Crystal record: V9Te5Se3 (P1)

V9Te5Se3 was built from V9Se8 (P1; itself a constructed crystal) by replacing 62.5% of the Se by Te in an ordered pattern.

How was it computed?
PBEsol: plane-wave DFT (our DFT code), gave the structure
HSE06: hybrid DFT (our DFT code), at the PBEsol geometry
MACE-MPA-0: machine-learned potential, relaxed for itself

Computing times, on virtual CPUs of a shared AMD EPYC server
Method | k-points | One run
PBEsol (our DFT code) | 5×5×5 | 2.4 min on 2 CPUs
r2SCAN (VASP) | 5×5×5 | not given
HSE06 (our DFT code) | 5×5×5 | 5 min on 12 CPUs
MACE-MPA-0 | n/a | under 1 s on 1 CPU
One run is the wall time to compute the 17-atom cell from scratch, at fixed geometry with those k-points, plus any analysis of its bands, orbitals and charges, which differs between methods.

HSE06 tends to make a metal's bands too wide and its moments too large, so a GGA is often nearer to measurement. The density of states is a broadened average over interpolated bands, and can be 20% or more from the value at the Fermi level itself.

Where are the atoms?
Triclinic, P1 (No. 1), with a = 6.927 Å, b = 6.964 Å, c = 7.116 Å, α = 104.4°, β = 105.1°, γ = 91.0°
V (0.000, 0.990, 0.020), (0.991, 0.006, 0.475), (0.372, 0.158, 0.109), (0.384, 0.199, 0.656), (0.208, 0.708, 0.971), (0.610, 0.864, 0.588), (0.592, 0.870, 0.139), (0.295, 0.926, 0.332), (0.293, 0.929, 0.768)
Te (0.662, 0.184, 0.453), (0.088, 0.284, 0.840), (0.472, 0.578, 0.263), (0.496, 0.604, 0.771), (0.937, 0.684, 0.177)
Se (0.649, 0.118, 0.936), (0.137, 0.253, 0.344), (0.950, 0.750, 0.669)

What is known of its stability?
At 0 K, MACE-MPA-0 finds no imaginary vibration in a supercell of 34 atoms. Its PBEsol energy of mixing from V9Se8 and V9Te8 in the P1 structure is +26 meV/atom.

What does the calculation predict?
Method | Formation energy (eV/atom) | Volume per atom (Å³) | Bulk modulus (GPa) | Density of states within 0.4 eV of E_F (states/eV per atom)
PBEsol | −0.458 | 18.81 | n/a | 0.70
HSE06 | n/a | n/a | n/a | 0.39
MACE-MPA-0 | −0.420 | 19.83 | 52 | n/a

It has no band gap in PBEsol, and the states at the Fermi level are mainly V d. It has none in HSE06 either.